Relaxed structures from a DFT study of Ti on an inner site of S in free-standing monolayer TiS3

They can include metastable forms and reference structures, such as a clean host or a free molecule. Learned potentials proposed many of the starting structures, and made any amorphous part.

A slab (S143Ti49, net moment 4 μB), relaxed in r2SCAN+rVV10:
192
Lattice="20.407 0 0 0 20.027 0 0 0 22" pbc="T T F"
S 3.548 1.471 7.999
S 3.549 3.519 7.998
S 6.903 1.475 8.09
S 10.26 1.475 8.136
S 20.381 1.468 8.132
S 6.903 3.513 8.09
S 10.259 3.51 8.134
S 20.379 3.517 8.125
S 6.768 6.496 8.13
S 10.197 6.488 8.133
S 13.613 6.484 8.146
S 3.417 8.512 8.114
S 6.815 8.53 8.148
S 10.212 8.523 8.145
S 20.372 8.519 8.116
S 10.198 11.492 8.15
S 3.415 16.506 8.116
S 10.21 16.492 8.15
S 20.37 16.494 8.122
S 6.765 18.52 8.134
S 10.195 18.527 8.137
S 13.611 18.53 8.15
S 13.639 1.474 8.158
S 17.006 1.473 8.16
S 13.638 3.51 8.156
S 17.004 3.512 8.158
S 3.326 6.482 8.235
S 17.032 6.484 8.165
S 13.607 8.519 8.154
S 16.991 8.519 8.164
S 3.397 11.493 8.154
S 6.795 11.492 8.153
S 13.601 11.491 8.152
S 17.002 11.491 8.155
S 20.401 11.491 8.158
S 3.397 13.526 8.158
S 6.794 13.526 8.154
S 10.198 13.526 8.151
S 13.601 13.525 8.153
S 17.002 13.525 8.156
S 20.402 13.524 8.158
S 6.813 16.486 8.153
S 13.606 16.495 8.158
S 16.99 16.494 8.168
S 3.324 18.536 8.241
S 17.029 18.528 8.167
S 0.035 6.489 8.256
S 0.034 18.524 8.256
Ti 1.81 2.498 9.386
Ti 5.216 2.495 9.55
Ti 8.561 2.494 9.633
Ti 18.649 2.493 9.628
Ti 5.108 7.513 9.647
Ti 8.508 7.502 9.639
Ti 11.904 7.5 9.646
Ti 8.506 17.514 9.643
Ti 11.927 2.493 9.652
Ti 15.296 2.493 9.675
Ti 15.299 7.498 9.66
Ti 18.692 7.523 9.671
Ti 1.692 7.64 9.683
Ti 1.697 12.508 9.653
Ti 5.101 12.508 9.659
Ti 8.501 12.508 9.652
Ti 11.899 12.508 9.653
Ti 15.297 12.508 9.657
Ti 18.696 12.508 9.66
Ti 1.69 17.375 9.687
Ti 5.106 17.504 9.652
Ti 11.903 17.514 9.65
Ti 15.298 17.515 9.664
Ti 18.691 17.491 9.674
S 5.117 5 10.509
S 8.517 5.001 10.521
S 11.913 4.998 10.537
S 1.698 10.033 10.55
S 8.499 10.004 10.543
S 11.902 10.004 10.545
S 8.498 15.012 10.547
S 11.901 15.011 10.548
S 5.115 20.017 10.512
S 8.515 20.014 10.524
S 11.912 20.016 10.54
S 18.721 0.037 10.592
S 18.723 4.949 10.592
S 15.31 4.99 10.554
S 5.093 10.001 10.55
S 15.302 10.003 10.551
S 18.701 10.012 10.555
S 1.698 14.983 10.553
S 5.092 15.016 10.554
S 15.301 15.011 10.554
S 18.701 15.002 10.558
S 15.31 20.023 10.557
S 1.602 0.379 10.706
S 1.603 4.619 10.701
S 3.584 2.496 11.426
S 6.836 2.495 11.388
S 10.23 2.494 11.42
S 13.627 2.494 11.442
S 0.003 7.538 11.434
S 3.379 7.471 11.41
S 6.803 7.498 11.41
S 10.202 7.502 11.412
S 13.601 7.501 11.422
S 17.004 7.495 11.433
S 3.399 12.508 11.428
S 6.799 12.508 11.423
S 10.199 12.507 11.421
S 13.599 12.507 11.423
S 16.999 12.507 11.429
S 20.401 12.508 11.43
S 0.001 17.48 11.438
S 3.377 17.547 11.415
S 6.801 17.519 11.415
S 10.2 17.514 11.416
S 13.6 17.513 11.426
S 17.003 17.518 11.437
S 17.064 2.493 11.451
Ti 1.354 2.501 12.071
Ti 3.475 0.029 12.3
Ti 3.475 4.963 12.298
Ti 6.838 4.995 12.291
Ti 10.214 4.995 12.304
Ti 13.593 4.995 12.32
Ti 16.973 5.012 12.338
Ti 3.401 10.01 12.325
Ti 6.804 10.004 12.312
Ti 10.202 10.004 12.312
Ti 13.598 10.005 12.317
Ti 16.995 10.01 12.321
Ti 20.399 10.023 12.331
Ti 3.4 15.006 12.329
Ti 6.803 15.011 12.316
Ti 10.201 15.01 12.315
Ti 13.597 15.009 12.32
Ti 16.995 15.004 12.324
Ti 20.398 14.992 12.335
Ti 6.837 20.022 12.294
Ti 10.213 20.02 12.307
Ti 13.593 20.02 12.323
Ti 16.972 20.001 12.342
Ti 20.331 5.173 12.397
Ti 20.328 19.846 12.394
S 5.11 1.006 13.825
S 8.503 1.011 13.808
S 11.902 1.006 13.825
S 15.309 0.999 13.841
S 18.709 1.006 13.788
S 5.11 3.986 13.824
S 8.503 3.979 13.805
S 11.903 3.983 13.823
S 15.31 3.989 13.838
S 18.708 3.98 13.785
S 1.791 6.008 13.76
S 5.156 6.019 13.793
S 8.52 6.014 13.799
S 11.891 6.018 13.809
S 15.255 6.023 13.824
S 1.694 8.987 13.819
S 5.095 8.985 13.817
S 8.497 8.985 13.814
S 11.9 8.987 13.819
S 15.305 8.989 13.823
S 18.706 8.986 13.807
S 1.703 11.027 13.827
S 5.103 11.02 13.818
S 8.5 11.02 13.814
S 11.897 11.021 13.815
S 15.294 11.023 13.821
S 18.696 11.02 13.839
S 1.702 13.991 13.834
S 5.102 13.995 13.82
S 8.499 13.994 13.817
S 11.896 13.992 13.818
S 15.294 13.989 13.822
S 18.695 13.992 13.839
S 1.693 16.031 13.821
S 5.094 16.029 13.822
S 8.497 16.029 13.819
S 11.899 16.026 13.823
S 15.304 16.023 13.828
S 18.705 16.026 13.813
S 1.785 19.019 13.765
S 5.153 19 13.796
S 8.518 19.003 13.802
S 11.89 18.998 13.812
S 15.254 18.991 13.827
S 18.615 6.021 13.945
S 18.615 18.991 13.943
S 1.638 1.064 14.002
S 1.634 3.935 14.002

A slab (S143Ti49, net moment 6 μB), relaxed in r2SCAN+rVV10:
192
Lattice="20.407 0 0 0 20.027 0 0 0 22" pbc="T T F"
S 3.542 1.471 7.968
S 3.55 3.518 7.972
S 6.885 1.477 8.094
S 10.255 1.477 8.125
S 13.645 1.478 8.147
S 20.395 1.472 8.097
S 6.889 3.513 8.096
S 10.259 3.513 8.126
S 13.649 3.514 8.15
S 20.398 3.515 8.092
S 6.76 6.492 8.127
S 10.192 6.488 8.124
S 13.612 6.485 8.135
S 3.416 8.506 8.114
S 6.812 8.525 8.145
S 10.211 8.522 8.137
S 13.607 8.519 8.144
S 20.376 8.52 8.111
S 6.79 11.488 8.147
S 10.195 11.489 8.141
S 13.6 11.49 8.143
S 17 11.493 8.148
S 6.791 13.522 8.146
S 10.196 13.524 8.141
S 13.6 13.525 8.144
S 17.002 13.527 8.149
S 3.408 16.506 8.103
S 6.811 16.481 8.136
S 10.208 16.491 8.13
S 13.605 16.496 8.141
S 20.365 16.496 8.114
S 6.761 18.514 8.111
S 10.192 18.525 8.116
S 13.611 18.53 8.13
S 17.021 1.474 8.155
S 17.023 3.512 8.154
S 3.322 6.477 8.237
S 17.031 6.487 8.154
S 16.992 8.522 8.154
S 3.393 11.49 8.151
S 20.399 11.492 8.154
S 3.395 13.524 8.153
S 20.402 13.525 8.154
S 16.99 16.498 8.156
S 3.32 18.535 8.23
S 17.032 18.531 8.156
S 0.03 6.49 8.252
S 0.03 18.526 8.25
Ti 1.828 2.495 9.382
Ti 5.187 2.493 9.559
Ti 8.552 2.494 9.624
Ti 11.927 2.495 9.638
Ti 18.677 2.493 9.617
Ti 5.106 7.507 9.649
Ti 8.507 7.499 9.632
Ti 11.904 7.499 9.636
Ti 15.299 7.499 9.65
Ti 1.695 12.508 9.649
Ti 8.499 12.506 9.643
Ti 11.897 12.508 9.642
Ti 15.295 12.509 9.648
Ti 5.104 17.499 9.635
Ti 8.504 17.511 9.623
Ti 11.901 17.514 9.631
Ti 15.296 17.517 9.648
Ti 15.306 2.495 9.666
Ti 18.69 7.528 9.663
Ti 1.689 7.634 9.681
Ti 5.099 12.506 9.653
Ti 18.693 12.51 9.654
Ti 1.684 17.377 9.677
Ti 18.69 17.494 9.669
S 15.307 -0.002 10.541
S 5.109 4.997 10.513
S 8.519 5.001 10.513
S 11.916 4.998 10.526
S 15.317 4.991 10.545
S 1.697 10.032 10.547
S 5.09 9.999 10.546
S 8.497 10.003 10.535
S 11.901 10.004 10.535
S 15.301 10.004 10.542
S 18.699 10.015 10.548
S 1.694 14.983 10.546
S 5.089 15.014 10.542
S 8.496 15.01 10.532
S 11.899 15.01 10.533
S 15.299 15.011 10.542
S 18.697 15.003 10.55
S 5.114 20.013 10.491
S 8.511 20.013 10.506
S 11.908 20.017 10.521
S 18.726 0.042 10.594
S 18.725 4.946 10.579
S 1.585 0.357 10.711
S 1.606 4.647 10.701
S 3.567 2.49 11.435
S 6.846 2.493 11.378
S 10.236 2.494 11.405
S 13.632 2.494 11.427
S 17.076 2.494 11.438
S 3.378 7.468 11.418
S 6.802 7.497 11.408
S 10.202 7.502 11.403
S 13.601 7.501 11.412
S 17.002 7.496 11.425
S 20.402 7.545 11.433
S 3.397 12.507 11.422
S 6.798 12.507 11.415
S 10.197 12.507 11.41
S 13.596 12.507 11.413
S 16.996 12.508 11.42
S 20.399 12.508 11.424
S 3.378 17.547 11.404
S 6.801 17.518 11.398
S 10.198 17.513 11.397
S 13.595 17.513 11.409
S 16.996 17.519 11.427
S 20.402 17.479 11.439
Ti 1.277 2.505 12.015
Ti 3.501 0.037 12.27
Ti 6.845 0.002 12.279
Ti 3.489 4.969 12.318
Ti 6.845 5.002 12.286
Ti 10.219 4.997 12.294
Ti 13.599 4.991 12.309
Ti 16.978 5.003 12.332
Ti 3.401 10.01 12.32
Ti 6.805 10.003 12.306
Ti 10.202 10.002 12.303
Ti 13.597 10.003 12.307
Ti 16.992 10.009 12.313
Ti 20.394 10.027 12.325
Ti 3.399 15.007 12.318
Ti 6.802 15.014 12.303
Ti 10.199 15.013 12.301
Ti 13.594 15.011 12.306
Ti 16.99 15.005 12.314
Ti 20.393 14.994 12.326
Ti 10.211 20.023 12.288
Ti 13.585 20.018 12.305
Ti 16.956 19.996 12.33
Ti 20.311 5.186 12.382
Ti 20.298 19.835 12.425
S 5.087 1.002 13.824
S 8.494 1.011 13.8
S 11.889 1.005 13.81
S 15.28 0.999 13.823
S 18.645 1.003 13.789
S 5.17 3.981 13.812
S 8.529 3.98 13.796
S 11.919 3.982 13.815
S 15.33 3.985 13.837
S 18.759 3.986 13.801
S 1.736 5.982 13.792
S 5.139 6.014 13.818
S 8.515 6.014 13.798
S 11.888 6.015 13.8
S 15.248 6.018 13.814
S 1.697 8.989 13.808
S 5.099 8.983 13.806
S 8.501 8.985 13.806
S 11.902 8.986 13.808
S 15.306 8.988 13.814
S 18.709 8.991 13.804
S 1.696 11.024 13.829
S 5.1 11.018 13.816
S 8.499 11.02 13.805
S 11.894 11.021 13.805
S 15.289 11.023 13.811
S 18.687 11.026 13.828
S 1.705 13.993 13.826
S 5.105 13.996 13.809
S 8.5 13.997 13.804
S 11.894 13.995 13.805
S 15.29 13.991 13.813
S 18.694 13.997 13.836
S 1.685 16.028 13.812
S 5.089 16.03 13.81
S 8.493 16.032 13.803
S 11.894 16.029 13.807
S 15.298 16.025 13.813
S 18.696 16.031 13.797
S 1.826 19.04 13.75
S 5.174 18.997 13.771
S 8.526 19.004 13.783
S 11.89 18.998 13.794
S 15.25 18.991 13.817
S 18.588 6.027 13.93
S 1.532 1.026 14.032
S 1.778 3.939 14.011
S 18.607 18.987 13.969

A slab (S143Ti49, charge +1, net moment 1 μB), relaxed in r2SCAN+rVV10:
192
Lattice="20.407 0 0 0 20.027 0 0 0 22" pbc="T T F"
S 3.544 1.47 7.999
S 3.544 3.519 7.998
S 6.898 1.476 8.094
S 10.258 1.477 8.134
S 20.381 1.471 8.124
S 6.898 3.513 8.094
S 10.258 3.512 8.134
S 20.381 3.518 8.124
S 6.765 6.494 8.129
S 10.194 6.488 8.131
S 13.61 6.485 8.141
S 3.416 8.507 8.111
S 6.814 8.527 8.145
S 10.21 8.522 8.142
S 13.605 8.519 8.15
S 20.373 8.519 8.112
S 6.793 11.492 8.148
S 10.197 11.491 8.144
S 13.601 11.491 8.146
S 17.001 11.492 8.149
S 6.793 13.525 8.148
S 10.197 13.525 8.144
S 13.6 13.525 8.146
S 17.001 13.525 8.149
S 3.416 16.509 8.111
S 6.814 16.489 8.145
S 10.211 16.494 8.142
S 13.606 16.498 8.15
S 20.373 16.498 8.111
S 6.765 18.522 8.129
S 10.194 18.528 8.131
S 13.61 18.531 8.141
S 13.64 1.477 8.153
S 17.01 1.475 8.154
S 13.64 3.512 8.153
S 17.01 3.514 8.154
S 3.324 6.479 8.235
S 17.028 6.486 8.158
S 16.99 8.52 8.158
S 3.396 11.492 8.151
S 20.401 11.492 8.152
S 3.396 13.524 8.151
S 20.401 13.524 8.153
S 16.99 16.496 8.158
S 3.323 18.537 8.234
S 17.028 18.53 8.158
S 0.033 6.489 8.25
S 0.033 18.527 8.25
Ti 1.803 2.495 9.389
Ti 5.206 2.495 9.548
Ti 8.56 2.495 9.629
Ti 11.928 2.495 9.646
Ti 18.658 2.495 9.621
Ti 5.107 7.51 9.643
Ti 8.507 7.501 9.634
Ti 11.903 7.5 9.64
Ti 1.696 12.508 9.646
Ti 8.5 12.508 9.644
Ti 11.898 12.508 9.643
Ti 15.296 12.508 9.648
Ti 5.107 17.506 9.643
Ti 8.507 17.515 9.634
Ti 11.903 17.516 9.64
Ti 15.299 2.495 9.666
Ti 15.297 7.499 9.652
Ti 18.69 7.522 9.662
Ti 1.689 7.637 9.678
Ti 5.1 12.508 9.651
Ti 18.695 12.508 9.651
Ti 1.689 17.379 9.678
Ti 15.297 17.517 9.652
Ti 18.69 17.494 9.662
S 5.116 4.999 10.508
S 8.518 5 10.519
S 11.913 4.998 10.533
S 15.31 4.991 10.548
S 1.697 10.032 10.545
S 5.091 9.999 10.545
S 8.498 10.003 10.537
S 11.9 10.003 10.538
S 15.301 10.004 10.544
S 18.701 10.012 10.548
S 1.697 14.984 10.545
S 5.091 15.017 10.545
S 8.498 15.013 10.537
S 11.9 15.013 10.538
S 15.301 15.012 10.544
S 18.701 15.004 10.548
S 5.116 20.017 10.508
S 8.518 20.016 10.519
S 11.913 20.018 10.533
S 15.31 20.025 10.548
S 18.72 0.039 10.579
S 18.72 4.95 10.579
S 1.613 0.373 10.696
S 1.613 4.616 10.696
S 3.578 2.495 11.426
S 6.835 2.495 11.383
S 10.231 2.495 11.415
S 13.63 2.495 11.434
S 17.066 2.495 11.44
S -0.001 7.534 11.427
S 3.376 7.471 11.407
S 6.799 7.497 11.407
S 10.2 7.501 11.408
S 13.601 7.501 11.416
S 17.003 7.497 11.426
S 3.398 12.508 11.42
S 6.798 12.508 11.416
S 10.198 12.508 11.413
S 13.598 12.508 11.415
S 16.999 12.508 11.42
S 20.4 12.508 11.422
S -0.001 17.482 11.427
S 3.376 17.545 11.407
S 6.8 17.52 11.407
S 10.2 17.515 11.408
S 13.6 17.515 11.416
S 17.003 17.519 11.426
Ti 1.342 2.495 12.078
Ti 3.469 0.029 12.299
Ti 3.469 4.961 12.299
Ti 6.836 4.995 12.289
Ti 10.214 4.996 12.302
Ti 13.596 4.997 12.316
Ti 16.976 5.014 12.331
Ti 3.399 10.01 12.321
Ti 6.803 10.004 12.308
Ti 10.201 10.004 12.307
Ti 13.597 10.006 12.311
Ti 16.993 10.01 12.315
Ti 20.398 10.022 12.327
Ti 3.399 15.007 12.321
Ti 6.803 15.012 12.308
Ti 10.201 15.012 12.307
Ti 13.597 15.01 12.311
Ti 16.993 15.006 12.315
Ti 20.398 14.994 12.327
Ti 6.836 20.021 12.289
Ti 10.214 20.02 12.302
Ti 13.596 20.019 12.316
Ti 16.975 20.001 12.331
Ti 20.332 5.16 12.376
Ti 20.331 19.856 12.376
S 1.781 6.007 13.75
S 1.782 19.009 13.749
S 5.113 1.004 13.817
S 8.504 1.01 13.8
S 11.904 1.005 13.817
S 15.311 0.999 13.828
S 18.708 1.012 13.766
S 5.114 3.985 13.817
S 8.505 3.979 13.8
S 11.905 3.984 13.817
S 15.311 3.99 13.829
S 18.71 3.977 13.766
S 5.151 6.017 13.793
S 8.519 6.013 13.795
S 11.894 6.018 13.804
S 15.263 6.024 13.82
S 1.693 8.986 13.812
S 5.095 8.986 13.81
S 8.497 8.987 13.807
S 11.899 8.989 13.811
S 15.303 8.991 13.814
S 18.703 8.986 13.799
S 1.701 11.026 13.82
S 5.101 11.02 13.811
S 8.499 11.02 13.807
S 11.896 11.022 13.808
S 15.294 11.025 13.812
S 18.695 11.02 13.83
S 1.701 13.99 13.82
S 5.101 13.997 13.812
S 8.499 13.996 13.807
S 11.896 13.994 13.808
S 15.294 13.991 13.812
S 18.695 13.997 13.83
S 1.693 16.03 13.812
S 5.095 16.03 13.809
S 8.497 16.03 13.807
S 11.899 16.028 13.811
S 15.303 16.025 13.815
S 18.703 16.03 13.799
S 5.151 19 13.793
S 8.519 19.004 13.795
S 11.895 18.998 13.804
S 15.263 18.992 13.82
S 18.628 6.018 13.931
S 18.628 18.997 13.931
S 1.642 1.054 14.002
S 1.644 3.935 14.002

A slab (S143Ti49, charge +1, net moment 3 μB), relaxed in r2SCAN+rVV10:
192
Lattice="20.407 0 0 0 20.027 0 0 0 22" pbc="T T F"
S 3.549 1.47 7.999
S 3.55 3.519 8
S 6.904 1.476 8.089
S 10.259 1.477 8.133
S 20.377 1.469 8.127
S 6.905 3.513 8.09
S 10.259 3.512 8.133
S 20.378 3.518 8.124
S 6.767 6.495 8.129
S 10.196 6.488 8.132
S 13.612 6.485 8.144
S 3.417 8.51 8.112
S 6.814 8.528 8.145
S 10.21 8.522 8.142
S 13.606 8.518 8.15
S 20.372 8.518 8.112
S 6.796 11.492 8.149
S 10.199 11.492 8.146
S 13.602 11.491 8.149
S 6.795 13.525 8.15
S 10.199 13.525 8.147
S 13.602 13.525 8.149
S 3.416 16.507 8.111
S 6.814 16.488 8.146
S 10.211 16.494 8.142
S 20.372 16.495 8.115
S 6.768 18.521 8.13
S 10.197 18.527 8.133
S 13.613 18.531 8.144
S 13.636 1.477 8.153
S 17 1.474 8.153
S 13.636 3.511 8.153
S 17 3.513 8.152
S 3.325 6.481 8.234
S 17.03 6.486 8.162
S 16.991 8.519 8.159
S 3.398 11.492 8.151
S 17.002 11.491 8.152
S 20.402 11.491 8.156
S 3.398 13.525 8.154
S 17.002 13.524 8.152
S 20.403 13.523 8.153
S 13.606 16.497 8.15
S 16.991 16.496 8.16
S 3.327 18.535 8.235
S 17.031 18.529 8.161
S 0.035 6.489 8.255
S 0.037 18.525 8.251
Ti 1.806 2.495 9.378
Ti 5.217 2.494 9.543
Ti 8.564 2.494 9.629
Ti 11.928 2.494 9.647
Ti 18.645 2.494 9.615
Ti 5.109 7.511 9.643
Ti 8.509 7.502 9.634
Ti 11.904 7.501 9.641
Ti 1.698 12.508 9.647
Ti 8.502 12.508 9.646
Ti 11.9 12.508 9.646
Ti 5.11 17.504 9.644
Ti 8.509 17.514 9.635
Ti 11.904 17.515 9.642
Ti 15.293 2.494 9.667
Ti 15.297 7.499 9.654
Ti 18.69 7.523 9.665
Ti 1.692 7.64 9.679
Ti 5.103 12.508 9.652
Ti 15.297 12.508 9.65
Ti 18.696 12.508 9.653
Ti 1.692 17.376 9.678
Ti 15.298 17.516 9.654
Ti 18.691 17.493 9.665
S 15.31 -0.002 10.55
S 5.116 4.998 10.506
S 8.517 5 10.519
S 11.912 4.998 10.534
S 15.309 4.991 10.55
S 1.698 10.032 10.546
S 5.093 9.999 10.546
S 8.499 10.003 10.539
S 11.902 10.004 10.54
S 15.302 10.003 10.546
S 1.699 14.983 10.546
S 5.093 15.017 10.547
S 8.499 15.013 10.539
S 11.902 15.012 10.541
S 15.302 15.012 10.546
S 5.117 20.018 10.506
S 8.517 20.015 10.519
S 11.913 20.018 10.534
S 18.723 0.04 10.584
S 18.722 4.949 10.585
S 18.702 10.012 10.551
S 18.702 15.003 10.551
S 1.602 0.379 10.7
S 1.602 4.611 10.7
S 3.585 2.495 11.425
S 6.834 2.494 11.383
S 10.23 2.494 11.417
S 13.628 2.494 11.437
S 17.065 2.495 11.443
S 0.001 7.537 11.43
S 3.378 7.468 11.407
S 6.802 7.496 11.408
S 10.201 7.501 11.409
S 13.6 7.501 11.419
S 17.003 7.495 11.429
S 3.399 12.508 11.422
S 6.799 12.508 11.418
S 10.199 12.508 11.416
S 13.599 12.508 11.418
S 17 12.508 11.423
S 20.402 12.508 11.424
S 0.002 17.48 11.429
S 3.378 17.548 11.407
S 6.802 17.52 11.408
S 10.202 17.515 11.41
S 13.601 17.515 11.419
S 17.004 17.52 11.429
Ti 1.356 2.496 12.07
Ti 3.477 0.03 12.296
Ti 3.475 4.96 12.297
Ti 6.839 4.994 12.29
Ti 10.214 4.996 12.303
Ti 13.592 4.996 12.318
Ti 16.97 5.012 12.335
Ti 3.402 10.01 12.322
Ti 6.805 10.004 12.309
Ti 10.202 10.004 12.309
Ti 13.597 10.005 12.314
Ti 16.994 10.01 12.318
Ti 20.399 10.023 12.328
Ti 3.402 15.006 12.322
Ti 6.805 15.012 12.31
Ti 10.202 15.012 12.309
Ti 13.598 15.011 12.314
Ti 16.995 15.006 12.318
Ti 20.399 14.993 12.328
Ti 6.84 20.022 12.29
Ti 10.215 20.02 12.303
Ti 13.593 20.02 12.318
Ti 16.972 20.004 12.334
Ti 20.328 5.171 12.389
Ti 20.329 19.846 12.387
S 5.114 1.004 13.819
S 8.505 1.01 13.802
S 11.904 1.005 13.819
S 15.311 1 13.832
S 18.714 1.009 13.778
S 5.114 3.984 13.818
S 8.505 3.978 13.8
S 11.904 3.983 13.819
S 15.31 3.989 13.832
S 18.709 3.981 13.78
S 1.784 6.002 13.754
S 5.151 6.016 13.792
S 8.517 6.012 13.798
S 11.89 6.017 13.807
S 15.255 6.023 13.82
S 1.694 8.987 13.813
S 5.096 8.985 13.81
S 8.498 8.986 13.808
S 11.9 8.988 13.812
S 15.305 8.991 13.817
S 18.706 8.987 13.802
S 1.703 11.025 13.822
S 5.103 11.018 13.814
S 8.5 11.019 13.809
S 11.897 11.022 13.81
S 15.294 11.024 13.815
S 18.695 11.02 13.833
S 1.703 13.992 13.825
S 5.103 13.996 13.813
S 8.5 13.996 13.81
S 11.897 13.994 13.811
S 15.295 13.992 13.815
S 18.696 13.994 13.83
S 1.694 16.031 13.811
S 5.096 16.03 13.812
S 8.499 16.03 13.809
S 11.9 16.028 13.813
S 15.305 16.025 13.818
S 18.707 16.027 13.804
S 1.784 19.017 13.755
S 5.152 18.999 13.79
S 8.518 19.003 13.797
S 11.892 18.998 13.806
S 15.257 18.993 13.819
S 18.613 6.022 13.933
S 18.615 18.995 13.932
S 1.646 1.06 14
S 1.64 3.932 14.001

A slab (S143Ti49, charge +1, net moment 5 μB), relaxed in r2SCAN+rVV10:
192
Lattice="20.407 0 0 0 20.027 0 0 0 22" pbc="T T F"
S 3.551 1.472 7.988
S 3.551 3.518 7.987
S 6.887 1.478 8.114
S 10.256 1.477 8.142
S 20.402 1.473 8.114
S 6.888 3.512 8.114
S 10.256 3.511 8.142
S 20.4 3.516 8.109
S 6.763 6.493 8.143
S 10.192 6.488 8.141
S 3.412 8.506 8.129
S 20.375 8.521 8.127
S 3.412 16.511 8.13
S 20.375 16.495 8.126
S 6.762 18.523 8.143
S 10.191 18.528 8.142
S 13.644 1.477 8.161
S 17.017 1.476 8.16
S 13.644 3.511 8.161
S 17.017 3.514 8.161
S 3.324 6.477 8.249
S 13.609 6.485 8.152
S 17.026 6.487 8.17
S 6.81 8.526 8.159
S 10.209 8.522 8.153
S 13.606 8.518 8.159
S 16.991 8.52 8.167
S 3.395 11.492 8.164
S 6.792 11.492 8.161
S 10.196 11.491 8.156
S 13.599 11.491 8.157
S 16.999 11.491 8.16
S 20.4 11.492 8.165
S 3.395 13.524 8.164
S 6.792 13.525 8.161
S 10.196 13.525 8.156
S 13.599 13.524 8.157
S 16.999 13.524 8.161
S 20.4 13.524 8.166
S 6.809 16.491 8.16
S 10.208 16.494 8.153
S 13.605 16.497 8.159
S 16.991 16.496 8.167
S 3.323 18.54 8.25
S 13.608 18.531 8.152
S 17.026 18.529 8.171
S 0.027 6.491 8.261
S 0.026 18.525 8.263
Ti 1.836 2.497 9.397
Ti 5.187 2.495 9.576
Ti 8.554 2.494 9.64
Ti 18.67 2.495 9.617
Ti 8.507 7.501 9.646
Ti 11.902 7.5 9.65
Ti 8.506 17.516 9.646
Ti 11.927 2.494 9.653
Ti 15.304 2.494 9.675
Ti 5.106 7.509 9.659
Ti 15.296 7.5 9.662
Ti 18.687 7.527 9.674
Ti 1.687 7.628 9.691
Ti 1.695 12.508 9.658
Ti 5.1 12.508 9.664
Ti 8.499 12.508 9.657
Ti 11.897 12.508 9.655
Ti 15.294 12.508 9.659
Ti 18.692 12.508 9.663
Ti 1.686 17.387 9.691
Ti 5.105 17.508 9.66
Ti 11.901 17.515 9.65
Ti 15.295 17.516 9.662
Ti 18.687 17.488 9.675
S 5.108 4.997 10.526
S 8.516 5.001 10.529
S 11.914 4.997 10.541
S 8.497 10.003 10.55
S 11.9 10.003 10.55
S 8.496 15.013 10.55
S 11.899 15.013 10.55
S 5.106 20.02 10.526
S 8.515 20.015 10.529
S 11.913 20.018 10.541
S 15.314 -0.001 10.557
S 18.726 0.043 10.593
S 18.726 4.946 10.591
S 15.315 4.989 10.557
S 1.696 10.029 10.558
S 5.091 9.999 10.558
S 15.3 10.003 10.555
S 18.698 10.014 10.56
S 1.696 14.986 10.559
S 5.09 15.017 10.558
S 15.299 15.013 10.555
S 18.697 15.002 10.56
S 1.599 0.337 10.71
S 1.602 4.657 10.708
S 3.554 2.495 11.446
S 6.845 2.495 11.396
S 10.238 2.494 11.423
S 13.634 2.494 11.442
S 17.08 2.494 11.448
S 3.377 7.469 11.427
S 6.801 7.496 11.421
S 10.201 7.501 11.419
S 13.6 7.499 11.427
S 17.001 7.494 11.438
S 20.399 7.543 11.444
S 3.396 12.508 11.434
S 6.797 12.508 11.429
S 10.197 12.508 11.425
S 13.597 12.508 11.427
S 16.996 12.508 11.432
S 20.399 12.508 11.435
S 3.376 17.548 11.427
S 6.8 17.52 11.421
S 10.2 17.515 11.419
S 13.599 17.516 11.427
S 17 17.521 11.438
S 20.399 17.473 11.445
Ti 1.251 2.496 12.019
Ti 3.48 0.024 12.322
Ti 3.482 4.967 12.323
Ti 6.843 4.999 12.302
Ti 10.217 4.997 12.311
Ti 13.594 4.993 12.323
Ti 16.972 5.006 12.343
Ti 3.401 10.011 12.333
Ti 6.804 10.005 12.321
Ti 10.201 10.004 12.319
Ti 13.596 10.004 12.323
Ti 16.991 10.011 12.327
Ti 20.394 10.026 12.338
Ti 3.4 15.005 12.333
Ti 6.804 15.012 12.321
Ti 10.2 15.012 12.319
Ti 13.595 15.011 12.323
Ti 16.991 15.005 12.328
Ti 20.394 14.99 12.338
Ti 6.841 20.018 12.302
Ti 10.216 20.02 12.311
Ti 13.593 20.022 12.323
Ti 16.97 20.008 12.343
Ti 20.313 5.183 12.401
Ti 20.311 19.834 12.405
S 5.142 1.007 13.823
S 8.517 1.01 13.809
S 11.911 1.006 13.826
S 15.318 1.002 13.84
S 18.731 1.003 13.802
S 5.148 3.983 13.822
S 8.52 3.98 13.809
S 11.914 3.982 13.826
S 15.321 3.986 13.841
S 18.739 3.984 13.799
S 1.745 5.994 13.787
S 5.138 6.016 13.818
S 8.513 6.014 13.81
S 11.888 6.016 13.814
S 15.249 6.019 13.826
S 1.694 8.992 13.822
S 5.096 8.986 13.821
S 8.499 8.987 13.82
S 11.9 8.988 13.823
S 15.305 8.99 13.827
S 18.706 8.99 13.814
S 1.698 11.025 13.837
S 5.1 11.019 13.826
S 8.498 11.02 13.82
S 11.895 11.021 13.82
S 15.29 11.023 13.825
S 18.689 11.023 13.842
S 1.698 13.991 13.839
S 5.1 13.997 13.826
S 8.498 13.996 13.82
S 11.894 13.995 13.82
S 15.29 13.992 13.825
S 18.689 13.991 13.841
S 1.693 16.025 13.821
S 5.095 16.03 13.821
S 8.498 16.03 13.82
S 11.899 16.028 13.823
S 15.304 16.025 13.827
S 18.705 16.025 13.816
S 1.749 19.022 13.787
S 5.14 19.001 13.817
S 8.513 19.003 13.81
S 11.888 18.999 13.814
S 15.249 18.996 13.826
S 18.591 6.026 13.94
S 18.59 18.987 13.941
S 1.719 1.038 14.013
S 1.735 3.951 14.012
